Relaxed structures from a DFT study of F on O's site in In2O3 (Ia-3)

They can include metastable forms and reference structures, such as a clean host or a free molecule. Learned potentials proposed many of the starting structures, and made any amorphous part.

A periodic cell (FIn64O95, charge +1), relaxed in HSE06:
160
Lattice="-10.1395 0 10.1395 -10.1395 0 -10.1395 0 -10.1395 -10.1395" pbc="T T T"
In -10.482 -10.13 -17.738
O -8.947 -9.02 -16.77
O -11.709 -8.938 -16.319
In -10.144 -7.596 -15.548
In -7.608 -9.792 -15.21
O -13.647 -8.935 -14.091
O -9.031 -8.565 -14.013
O -11.277 -6.62 -14.01
O -6.269 -9.028 -13.643
In -9.798 -10.135 -12.676
In -12.685 -7.601 -12.67
In -7.607 -7.6 -12.676
In -10.486 -5.066 -12.676
O -11.337 -9.013 -11.708
O -8.953 -6.18 -11.705
O -8.578 -8.942 -11.258
O -14.097 -8.569 -11.332
O -3.955 -8.609 -11.332
O -6.183 -6.641 -11.335
O -11.313 -3.499 -11.306
O -11.709 -6.251 -11.248
In -10.135 -7.609 -10.482
In -12.675 -9.797 -10.141
In -2.537 -9.798 -10.133
In -7.601 -5.411 -10.14
In -12.569 -4.769 -10.032
In -15.213 -7.617 -9.794
In -5.07 -7.607 -9.798
In -10.128 -2.52 -9.784
O -16.778 -8.946 -9.023
O -6.638 -8.94 -9.023
O -13.639 -6.269 -9.014
O -3.504 -6.268 -9.023
O -8.572 -3.872 -9.022
O -14.062 -3.527 -9.037
O -11.71 -1.193 -9.026
O -11.257 -8.572 -8.948
O -1.117 -8.572 -8.94
O -9.026 -6.631 -8.948
O -14.016 -9.027 -8.572
O -3.876 -9.025 -8.572
O -16.396 -6.19 -8.583
O -6.265 -6.183 -8.573
O -8.944 -1.108 -8.569
O -11.305 -3.932 -8.531
In -10.484 -10.138 -7.609
In -5.416 -10.122 -7.588
In -17.746 -7.607 -7.602
In -12.677 -7.617 -7.595
In -7.607 -7.602 -7.607
In -2.535 -7.599 -7.599
In -14.869 -5.077 -7.607
In -9.776 -5.073 -7.59
In -4.726 -5.07 -7.605
In -12.675 -2.516 -7.6
In -7.599 -2.53 -7.602
O -8.946 -9.023 -6.637
O -11.335 -6.185 -6.643
O -1.195 -6.176 -6.628
O -16.399 -3.952 -6.648
O -6.261 -3.954 -6.629
O -14.017 -1.115 -6.641
O -16.324 -8.573 -6.265
O -6.189 -8.569 -6.263
O -14.095 -6.634 -6.262
O -9.021 -3.495 -6.258
O -11.253 -1.556 -6.262
O -11.703 -8.945 -6.188
O -3.953 -6.63 -6.25
O -18.712 -6.262 -6.186
O -8.575 -6.264 -6.186
O -13.644 -3.875 -6.221
O -3.499 -3.873 -6.184
O -6.63 -1.197 -6.175
In -10.141 -7.604 -5.416
In -15.211 -2.533 -5.415
In -5.061 -2.538 -5.413
In -7.607 -9.796 -5.07
In -12.673 -5.413 -5.076
In -2.54 -5.4 -5.064
In -17.74 -4.73 -5.072
In -7.617 -4.717 -5.082
In -12.673 -0.338 -5.065
In -15.212 -7.604 -4.726
In -5.07 -7.614 -4.731
In -10.139 -2.528 -4.722
O -13.648 -8.954 -3.956
O -16.775 -6.265 -3.954
O -6.674 -6.29 -3.986
O -11.704 -3.875 -3.964
O -9.029 -8.576 -3.877
O -11.253 -6.638 -3.877
O -1.574 -3.851 -3.93
O -16.324 -3.509 -3.882
O -6.177 -3.511 -3.866
O -14.093 -1.563 -3.881
O -3.937 -1.584 -3.857
O -8.569 -1.19 -3.949
O -6.266 -9.024 -3.502
O -14.011 -6.191 -3.504
O -3.902 -6.155 -3.476
O -19.093 -3.951 -3.507
O -8.932 -3.95 -3.491
O -11.334 -1.114 -3.5
In -5.511 -5.131 -2.588
In -2.441 -2.443 -2.55
In -9.78 -10.129 -2.531
In -12.672 -7.613 -2.538
In -7.623 -7.623 -2.534
In -15.549 -5.073 -2.535
In -10.483 -5.071 -2.537
In -17.74 -2.538 -2.537
In -12.676 -2.536 -2.536
In -7.597 -2.525 -2.534
In -14.869 -0.003 -2.534
In -4.734 -0.003 -2.546
O -11.34 -9.039 -1.56
O -8.937 -6.176 -1.563
O -14.014 -3.955 -1.567
F -3.829 -4.029 -1.643
O -16.409 -1.116 -1.563
O -6.265 -1.107 -1.549
O -6.197 -6.647 -1.2
O -11.254 -3.507 -1.2
O -19.175 -1.575 -1.198
O -9.012 -1.57 -1.192
O -8.579 -8.947 -1.106
O -11.705 -6.272 -1.118
O -16.774 -3.877 -1.119
O -6.525 -3.881 -1.115
O -3.51 -1.262 -1.112
O -13.646 -1.192 -1.119
In -10.145 -7.602 -0.337
In -15.208 -2.537 -0.343
In -5.105 -2.471 -0.287
In -7.596 -5.414 0.004
In -12.674 -4.73 -0.003
In -17.742 -0.347 0.003
In -7.626 -0.325 0.013
In -10.141 -2.538 0.338
O -8.555 -3.87 1.098
O -11.705 -1.195 1.111
O -9.02 -6.634 1.195
O -14.091 -3.506 1.195
O -16.323 -1.567 1.197
O -6.197 -1.545 1.226
O -11.326 -3.957 1.56
O -8.95 -1.117 1.567
In -9.794 -5.074 2.529
In -12.671 -2.538 2.529
In -7.615 -2.53 2.546
In -15.555 -0.001 2.539
O -14.014 -1.117 3.508
O -9.021 -3.51 3.869
O -11.254 -1.569 3.871
O -6.637 -1.193 3.962
In -12.679 -0.335 5.049
In -10.121 -2.527 5.397
O -8.565 -1.196 6.188
O -11.306 -1.072 6.605

A periodic cell (FIn64O95, charge +1), relaxed in DD-r2SCAN (23.2% exact exchange):
160
Lattice="-10.079 0 10.079 -10.079 0 -10.079 0 -10.079 -10.079" pbc="T T T"
In -10.42 -10.07 -17.632
O -8.892 -8.969 -16.67
O -11.64 -8.883 -16.218
In -10.084 -7.552 -15.455
In -7.564 -9.735 -15.119
O -13.565 -8.879 -14.01
O -8.981 -8.515 -13.926
O -11.205 -6.582 -13.924
O -6.235 -8.977 -13.561
In -9.74 -10.076 -12.599
In -12.608 -7.557 -12.594
In -7.562 -7.556 -12.6
In -10.423 -5.037 -12.6
O -11.271 -8.964 -11.638
O -8.898 -6.14 -11.634
O -3.935 -8.557 -11.266
O -14.016 -8.519 -11.267
O -6.144 -6.602 -11.269
O -8.527 -8.887 -11.187
O -11.641 -6.217 -11.179
O -11.245 -3.48 -11.239
In -10.075 -7.564 -10.418
In -12.6 -9.74 -10.08
In -2.523 -9.74 -10.072
In -7.557 -5.379 -10.078
In -12.498 -4.742 -9.974
In -15.123 -7.573 -9.735
In -5.04 -7.562 -9.739
In -10.069 -2.507 -9.725
O -16.679 -8.892 -8.972
O -6.599 -8.885 -8.971
O -13.559 -6.236 -8.965
O -3.483 -6.233 -8.971
O -8.521 -3.847 -8.97
O -13.981 -3.507 -8.978
O -11.642 -1.188 -8.975
O -11.188 -8.521 -8.892
O -1.108 -8.521 -8.885
O -8.976 -6.592 -8.891
O -13.931 -8.977 -8.52
O -3.851 -8.974 -8.52
O -16.302 -6.151 -8.53
O -6.23 -6.144 -8.52
O -11.241 -3.912 -8.479
O -8.89 -1.1 -8.517
In -10.422 -10.078 -7.563
In -17.64 -7.562 -7.557
In -7.562 -7.556 -7.56
In -2.52 -7.554 -7.553
In -14.782 -5.046 -7.562
In -4.699 -5.04 -7.559
In -12.599 -2.502 -7.555
In -7.554 -2.516 -7.555
In -5.383 -10.061 -7.541
In -12.603 -7.572 -7.549
In -9.719 -5.043 -7.543
O -8.891 -8.972 -6.597
O -11.27 -6.145 -6.603
O -1.191 -6.137 -6.589
O -16.305 -3.931 -6.608
O -6.227 -3.934 -6.588
O -13.931 -1.106 -6.601
O -16.225 -8.522 -6.229
O -6.15 -8.517 -6.227
O -14.015 -6.596 -6.227
O -3.932 -6.591 -6.213
O -13.563 -3.851 -6.18
O -8.97 -3.474 -6.221
O -11.184 -1.548 -6.226
O -11.634 -8.889 -6.147
O -18.601 -6.228 -6.146
O -8.524 -6.229 -6.145
O -3.478 -3.848 -6.144
O -6.592 -1.192 -6.135
In -10.081 -7.559 -5.382
In -15.121 -2.519 -5.382
In -5.032 -2.523 -5.38
In -7.562 -9.737 -5.039
In -12.599 -5.38 -5.045
In -2.524 -5.368 -5.033
In -17.635 -4.703 -5.041
In -7.571 -4.691 -5.05
In -12.598 -0.336 -5.034
In -15.122 -7.559 -4.698
In -5.04 -7.568 -4.702
In -10.079 -2.513 -4.693
O -6.632 -6.253 -3.962
O -13.567 -8.9 -3.935
O -8.978 -8.524 -3.851
O -11.184 -6.598 -3.851
O -16.676 -6.23 -3.932
O -11.635 -3.85 -3.943
O -1.566 -3.827 -3.908
O -16.225 -3.488 -3.856
O -14.012 -1.554 -3.855
O -8.518 -1.187 -3.927
O -6.136 -3.49 -3.839
O -3.917 -1.576 -3.83
O -6.231 -8.973 -3.48
O -13.926 -6.152 -3.482
O -3.873 -6.112 -3.452
O -18.978 -3.931 -3.485
O -8.876 -3.93 -3.469
O -11.269 -1.104 -3.478
In -5.474 -5.098 -2.569
In -9.722 -10.069 -2.515
In -12.597 -7.568 -2.522
In -7.577 -7.577 -2.518
In -15.457 -5.043 -2.519
In -10.421 -5.041 -2.522
In -17.634 -2.523 -2.521
In -12.601 -2.521 -2.521
In -7.552 -2.511 -2.517
In -2.43 -2.43 -2.533
In -14.782 -0.003 -2.518
In -4.707 -0.003 -2.529
O -11.275 -8.988 -1.551
O -8.881 -6.137 -1.554
F -3.806 -4.001 -1.626
O -13.929 -3.935 -1.558
O -16.314 -1.107 -1.554
O -6.23 -1.098 -1.539
O -6.156 -6.608 -1.194
O -11.185 -3.486 -1.195
O -19.065 -1.567 -1.193
O -8.961 -1.561 -1.186
O -8.528 -8.892 -1.096
O -11.636 -6.237 -1.108
O -16.675 -3.852 -1.109
O -6.487 -3.857 -1.104
O -3.488 -1.255 -1.102
O -13.565 -1.188 -1.109
In -10.084 -7.557 -0.334
In -15.118 -2.522 -0.34
In -5.074 -2.457 -0.284
In -7.552 -5.381 0.005
In -12.599 -4.703 -0.002
In -17.637 -0.345 0.004
In -7.58 -0.323 0.014
In -10.081 -2.523 0.336
O -8.504 -3.844 1.089
O -11.636 -1.19 1.102
O -8.97 -6.595 1.19
O -14.011 -3.486 1.191
O -16.223 -1.559 1.193
O -6.157 -1.537 1.222
O -11.261 -3.936 1.551
O -8.895 -1.108 1.559
In -9.737 -5.043 2.514
In -12.596 -2.523 2.514
In -7.57 -2.514 2.532
In -15.462 -0.002 2.524
O -13.93 -1.108 3.488
O -8.972 -3.489 3.845
O -11.185 -1.56 3.846
O -6.598 -1.188 3.942
In -12.603 -0.333 5.02
In -10.062 -2.512 5.365
O -8.515 -1.191 6.149
O -11.241 -1.064 6.566

A periodic cell (FIn64O95, charge +1), relaxed in r2SCAN:
160
Lattice="-10.1569 0 10.1569 -10.1569 0 -10.1569 0 -10.1569 -10.1569" pbc="T T T"
In -10.501 -10.148 -17.768
O -8.962 -9.037 -16.8
O -11.731 -8.953 -16.345
In -10.162 -7.61 -15.575
In -7.622 -9.81 -15.236
O -13.669 -8.95 -14.116
O -9.049 -8.58 -14.035
O -11.294 -6.635 -14.033
O -6.281 -9.045 -13.664
In -9.815 -10.154 -12.697
In -12.706 -7.616 -12.691
In -7.621 -7.614 -12.697
In -10.504 -5.075 -12.697
O -11.357 -9.031 -11.729
O -8.968 -6.19 -11.725
O -14.123 -8.583 -11.352
O -3.964 -8.621 -11.352
O -6.193 -6.654 -11.354
O -8.591 -8.958 -11.275
O -11.732 -6.265 -11.268
O -11.331 -3.506 -11.325
In -10.153 -7.623 -10.5
In -12.697 -9.814 -10.158
In -2.542 -9.814 -10.15
In -7.615 -5.421 -10.156
In -12.594 -4.777 -10.052
In -15.24 -7.632 -9.81
In -5.079 -7.62 -9.814
In -10.147 -2.525 -9.8
O -16.809 -8.962 -9.039
O -6.652 -8.955 -9.038
O -11.276 -8.585 -8.962
O -1.118 -8.585 -8.954
O -9.044 -6.645 -8.961
O -13.663 -6.282 -9.032
O -3.509 -6.28 -9.039
O -8.586 -3.878 -9.038
O -14.088 -3.532 -9.049
O -11.732 -1.195 -9.043
O -14.04 -9.045 -8.584
O -3.883 -9.042 -8.584
O -16.426 -6.201 -8.595
O -6.277 -6.193 -8.585
O -8.959 -1.11 -8.582
O -11.327 -3.94 -8.543
In -10.503 -10.156 -7.621
In -5.426 -10.139 -7.599
In -17.777 -7.621 -7.615
In -12.7 -7.63 -7.607
In -7.621 -7.615 -7.619
In -2.539 -7.613 -7.612
In -14.896 -5.085 -7.62
In -9.794 -5.082 -7.602
In -4.735 -5.08 -7.618
In -12.698 -2.521 -7.614
In -7.613 -2.535 -7.614
O -11.356 -6.194 -6.655
O -16.43 -3.96 -6.66
O -14.041 -1.116 -6.652
O -8.961 -9.04 -6.649
O -1.199 -6.186 -6.64
O -6.274 -3.963 -6.641
O -16.352 -8.587 -6.275
O -6.2 -8.582 -6.274
O -14.122 -6.648 -6.274
O -3.961 -6.643 -6.26
O -9.038 -3.5 -6.269
O -11.272 -1.562 -6.273
O -11.725 -8.96 -6.197
O -18.743 -6.275 -6.195
O -8.589 -6.276 -6.194
O -13.667 -3.882 -6.229
O -3.504 -3.879 -6.193
O -6.644 -1.2 -6.184
In -10.159 -7.618 -5.425
In -15.238 -2.538 -5.424
In -5.071 -2.543 -5.422
In -7.621 -9.812 -5.078
In -12.696 -5.422 -5.084
In -2.544 -5.41 -5.072
In -17.771 -4.739 -5.08
In -7.63 -4.726 -5.089
In -12.695 -0.339 -5.073
In -15.239 -7.618 -4.733
In -5.079 -7.627 -4.737
In -10.157 -2.533 -4.729
O -13.671 -8.97 -3.964
O -16.806 -6.277 -3.961
O -6.686 -6.301 -3.992
O -11.726 -3.881 -3.972
O -8.582 -1.194 -3.955
O -9.046 -8.589 -3.882
O -11.272 -6.651 -3.883
O -1.579 -3.858 -3.937
O -16.352 -3.514 -3.887
O -6.185 -3.516 -3.87
O -14.119 -1.567 -3.886
O -3.946 -1.59 -3.862
O -6.278 -9.041 -3.506
O -14.035 -6.201 -3.508
O -3.905 -6.163 -3.479
O -19.126 -3.96 -3.511
O -8.947 -3.958 -3.495
O -11.354 -1.115 -3.504
In -5.517 -5.138 -2.588
In -2.448 -2.449 -2.552
In -9.797 -10.147 -2.534
In -12.695 -7.627 -2.542
In -7.636 -7.636 -2.538
In -15.577 -5.082 -2.539
In -10.502 -5.08 -2.541
In -17.771 -2.543 -2.54
In -12.698 -2.541 -2.54
In -7.61 -2.531 -2.536
In -14.895 -0.003 -2.538
In -4.742 -0.004 -2.549
O -11.36 -9.056 -1.564
O -8.952 -6.186 -1.567
O -14.038 -3.963 -1.571
F -3.836 -4.032 -1.64
O -16.438 -1.117 -1.567
O -6.276 -1.108 -1.552
O -6.206 -6.66 -1.202
O -11.273 -3.512 -1.203
O -19.21 -1.58 -1.2
O -9.029 -1.574 -1.194
O -8.593 -8.962 -1.106
O -11.728 -6.283 -1.118
O -16.805 -3.884 -1.119
O -6.54 -3.888 -1.114
O -3.514 -1.262 -1.112
O -13.668 -1.196 -1.119
In -10.162 -7.615 -0.337
In -15.235 -2.542 -0.343
In -5.112 -2.476 -0.288
In -7.61 -5.423 0.005
In -12.697 -4.739 -0.002
In -17.773 -0.349 0.004
In -7.639 -0.327 0.015
In -10.159 -2.543 0.34
O -8.569 -3.875 1.1
O -11.728 -1.198 1.112
O -9.038 -6.647 1.198
O -14.118 -3.512 1.198
O -16.35 -1.572 1.201
O -6.207 -1.55 1.23
O -11.347 -3.965 1.565
O -8.966 -1.118 1.572
In -9.811 -5.083 2.534
In -12.693 -2.542 2.533
In -15.582 -0.002 2.544
In -7.629 -2.534 2.552
O -14.039 -1.119 3.513
O -9.039 -3.515 3.876
O -11.273 -1.573 3.877
O -6.65 -1.195 3.971
In -12.701 -0.337 5.059
In -10.14 -2.531 5.408
O -8.579 -1.199 6.198
O -11.326 -1.073 6.617
